Relaxed point defects in SiZr3O8 (I-42m)

Each is one defect in a periodic cell, named by the atoms that it adds and removes. Nearby atoms may have rearranged, and its site needn't be the most stable one. Unless it was free, the lattice is the bulk crystal's, which may come from another functional.

One interstitial Li atom (LiO64Si8Zr24, atomic moments summing to 0.8 μB), relaxed in r2SCAN:
97
Lattice="-9.9328 0 0 0 -9.9328 0 -4.9664 -4.9664 10.4554" pbc="T T T"
Si -4.975 -9.92 0.019
Zr -2.505 -7.425 0.016
Si -0.009 -4.954 0.019
Zr -7.454 -2.476 0.007
O -5.968 -5.904 0.76
O -4.026 -3.962 0.76
O -8.954 -8.93 0.892
O -4.021 -8.914 0.943
O -1.016 -5.908 0.943
O -8.935 -3.993 0.932
O -5.936 -0.994 0.932
O -1 -0.975 0.892
O -6.532 -8.366 1.683
O -1.575 -8.355 1.703
O -8.392 -6.513 1.672
O -3.507 -6.422 1.736
O -6.462 -3.467 1.734
O -1.563 -3.398 1.683
O -8.38 -1.55 1.686
O -3.416 -1.538 1.671
Li -4.921 -5.01 2.112
Zr -2.437 -9.953 2.595
Zr -7.451 -9.935 2.592
Zr -9.91 -7.493 2.595
Zr -7.538 -4.965 2.639
Zr -9.927 -2.479 2.593
Zr -4.964 -2.391 2.639
Zr -4.934 -7.593 2.651
Zr -2.337 -4.995 2.651
O -5.866 -5.899 3.445
O -4.033 -4.066 3.445
O -10.863 -10.896 3.551
O -5.925 -10.844 3.588
O -3.973 -9.065 3.6
O -8.97 -9.003 3.551
O -10.801 -5.96 3.6
O -9.021 -4.008 3.588
O -3.504 -11.488 4.339
O -8.433 -11.433 4.347
O -11.395 -8.471 4.347
O -6.389 -8.421 4.336
O -8.379 -6.428 4.338
O -11.445 -3.544 4.337
O -3.452 -6.482 4.377
O -6.442 -3.492 4.379
Si -7.445 -12.421 5.242
Zr -9.916 -9.951 5.218
Si -12.384 -7.482 5.243
Si -7.409 -7.448 5.219
Zr -4.952 -4.98 5.215
Si -2.485 -2.524 5.22
Zr -4.951 -9.958 5.268
Zr -9.909 -4.981 5.268
O -11.409 -11.458 6.077
O -6.451 -11.425 6.132
O -8.407 -8.457 6.075
O -3.441 -8.484 6.131
O -11.382 -6.492 6.131
O -6.404 -6.456 6.092
O -8.441 -3.482 6.131
O -3.477 -3.529 6.093
O -8.98 -10.884 6.879
O -4.012 -10.908 6.915
O -10.853 -9.012 6.884
O -5.888 -8.994 6.923
O -8.957 -5.92 6.915
O -4.009 -5.925 6.909
O -10.872 -4.045 6.924
O -5.892 -4.041 6.922
Zr -9.929 -12.411 7.827
Zr -12.427 -9.897 7.822
Zr -7.455 -9.937 7.827
Zr -9.968 -7.439 7.823
Zr -4.99 -12.42 7.867
Zr -4.976 -7.431 7.859
Zr -12.436 -4.957 7.859
Zr -7.446 -4.941 7.868
O -11.48 -11.457 8.732
O -8.405 -8.383 8.731
O -8.409 -13.357 8.788
O -13.353 -13.335 8.777
O -6.505 -11.453 8.789
O -13.382 -8.388 8.786
O -11.474 -6.48 8.787
O -6.527 -6.509 8.777
O -8.942 -10.92 9.466
O -10.961 -8.901 9.456
O -10.941 -13.892 9.595
O -5.964 -13.897 9.562
O -13.921 -10.923 9.593
O -5.969 -8.92 9.596
O -13.919 -5.943 9.562
O -8.939 -5.941 9.592
Si -9.954 -9.909 10.264
Si -4.975 -14.887 10.449
Zr -12.403 -12.384 10.437
Zr -7.479 -7.46 10.437

One interstitial Li atom (LiO128Si16Zr48, charge +1), relaxed in r2SCAN:
193
Lattice="9.9328 9.9328 0 -9.9328 9.9328 0 0 9.9328 10.4554" pbc="T T T"
Si -0.004 4.964 0.002
Zr -2.484 7.446 0.025
Si -4.965 9.927 0.002
Si -0.001 9.929 0.014
Si 4.973 9.921 0.021
Zr 2.483 12.413 0.001
Si -0.008 14.903 0.02
Si 4.967 14.896 0.012
Zr -2.484 17.379 0.022
O -1.001 3.972 0.885
O -3.974 5.957 0.902
O 0.987 5.963 0.886
O -5.959 8.93 0.885
O -0.994 8.938 0.904
O 3.991 8.904 0.904
O -8.932 10.929 0.869
O -3.968 10.92 0.886
O 0.998 10.931 0.888
O 5.987 10.904 0.905
O -5.97 13.892 0.866
O -1.026 13.923 0.905
O 3.966 13.896 0.886
O -3.978 15.894 0.867
O 0.973 15.919 0.905
O -0.998 18.867 0.869
O 1.543 3.417 1.672
O -1.544 6.506 1.706
O 3.389 6.474 1.653
O -3.425 8.388 1.704
O 1.552 8.391 1.689
O -6.512 11.473 1.673
O -1.54 11.484 1.692
O 3.429 11.466 1.686
O 8.417 11.5 1.658
O -3.455 13.324 1.654
O 6.504 13.344 1.689
O 1.536 13.359 1.685
O 3.414 16.434 1.689
O 1.57 18.346 1.657
O 6.527 8.367 1.792
O -1.563 16.455 1.792
Zr 0.006 7.448 2.621
Zr 4.854 7.434 2.594
Zr -7.433 9.944 2.613
Zr -2.477 9.933 2.621
Zr 2.483 9.936 2.629
Zr 7.459 10.032 2.603
Zr -9.915 12.424 2.614
Zr -4.985 12.394 2.612
Zr 0.013 12.405 2.628
Zr 4.959 12.414 2.627
Zr -2.486 14.78 2.6
Zr -7.465 14.872 2.614
Zr 2.49 14.884 2.627
Zr 7.448 14.889 2.622
Zr 0.107 17.382 2.603
Zr 4.963 17.374 2.622
Li -2.497 17.364 3.12
O -4.022 10.878 3.55
O 8.998 13.949 3.549
O -5.876 13.982 3.531
O -3.957 15.901 3.516
O -0.991 18.866 3.519
O 4.023 18.924 3.549
O 0.923 20.781 3.535
O 0.951 5.903 3.55
O -0.94 8.985 3.559
O 4.034 8.996 3.559
O 0.944 10.868 3.555
O 5.903 10.869 3.561
O -0.927 13.957 3.561
O 4.03 13.955 3.554
O 0.943 15.827 3.561
O 5.914 15.84 3.558
O -6.451 11.423 4.326
O -8.434 13.407 4.326
O -3.451 13.433 4.33
O -6.426 16.405 4.329
O 3.482 16.381 4.349
O 1.471 18.355 4.332
O -1.502 21.329 4.332
O -1.478 6.445 4.368
O -3.48 8.448 4.367
O 1.496 8.446 4.35
O -1.479 11.419 4.351
O 3.484 11.414 4.352
O 1.491 13.408 4.352
O 6.456 13.407 4.35
O -1.503 16.413 4.46
O -3.44 18.358 4.462
Zr 0.001 9.926 5.238
Si -7.444 12.414 5.221
Si -2.473 12.418 5.232
Si 2.488 12.411 5.235
Zr -4.955 14.903 5.223
Zr 4.973 14.899 5.236
Si -7.439 17.384 5.232
Si 2.484 17.375 5.232
Si 7.454 17.38 5.241
Zr 0.002 19.86 5.226
Zr 4.975 19.859 5.234
Si -2.483 22.342 5.233
Zr -0.001 24.834 5.235
Zr -0.004 14.906 5.253
Zr -4.951 19.852 5.252
Si -2.474 17.383 5.414
O -1.482 8.444 6.123
O -3.484 11.428 6.103
O 1.49 11.413 6.114
O -6.441 13.417 6.089
O -1.481 13.417 6.115
O 3.488 13.41 6.113
O -8.43 16.373 6.103
O 1.484 16.382 6.115
O 6.457 16.383 6.123
O -6.44 18.376 6.114
O 3.476 18.384 6.103
O -3.475 21.342 6.115
O 1.487 21.345 6.089
O -1.474 23.334 6.104
O -3.494 16.365 6.203
O -1.458 18.397 6.209
O 0.948 8.981 6.909
O -0.944 10.874 6.91
O 4.034 10.866 6.914
O -4.022 13.95 6.904
O 0.942 13.959 6.915
O 5.918 13.953 6.909
O -5.908 15.837 6.904
O -0.948 15.85 6.946
O 4.026 15.844 6.908
O 9.004 15.83 6.935
O -4.008 18.911 6.946
O 0.954 18.924 6.906
O 5.903 18.931 6.934
O -0.935 20.812 6.907
O 4.021 20.814 6.905
O 0.955 23.88 6.905
Zr -4.962 12.414 7.838
Zr 0.001 12.414 7.841
Zr 4.969 12.415 7.839
Zr -7.448 14.901 7.838
Zr 2.487 14.899 7.841
Zr -7.447 19.863 7.839
Zr 2.49 19.864 7.84
Zr 0.001 22.352 7.84
Zr -2.492 14.9 7.867
Zr -4.963 17.37 7.867
Zr -0.001 17.396 7.867
Zr 4.971 17.373 7.851
Zr -2.467 19.864 7.869
Zr 7.46 19.862 7.854
Zr -2.488 24.833 7.853
Zr -0.001 27.321 7.855
O 1.541 11.469 8.766
O -1.541 13.355 8.777
O 3.424 13.353 8.763
O -3.428 16.434 8.812
O 1.538 16.436 8.778
O 6.512 16.441 8.782
O -6.507 18.321 8.776
O -1.539 18.325 8.813
O 3.428 18.326 8.779
O 8.387 18.316 8.782
O -3.426 21.402 8.778
O 1.543 21.405 8.771
O 6.501 21.399 8.781
O -1.535 23.291 8.78
O 3.423 23.285 8.768
O 1.538 26.363 8.78
O -0.998 10.929 9.565
O -3.968 13.902 9.58
O 0.995 13.898 9.578
O -5.96 15.895 9.58
O -1.005 15.896 9.588
O 3.962 15.89 9.561
O 5.979 18.848 9.62
O -8.935 18.862 9.565
O -3.966 18.86 9.589
O 0.992 18.863 9.582
O -5.964 20.858 9.577
O -1 20.856 9.582
O 3.975 20.85 9.597
O -3.969 23.829 9.564
O 0.988 23.838 9.596
O -1.014 25.842 9.618
Si 0.002 9.931 10.445
Zr -2.482 12.427 10.445
Zr 2.483 12.411 10.437
Si 4.961 14.892 10.443
Zr -7.435 17.381 10.445
Zr 2.464 17.376 10.443
Zr -2.486 22.33 10.445
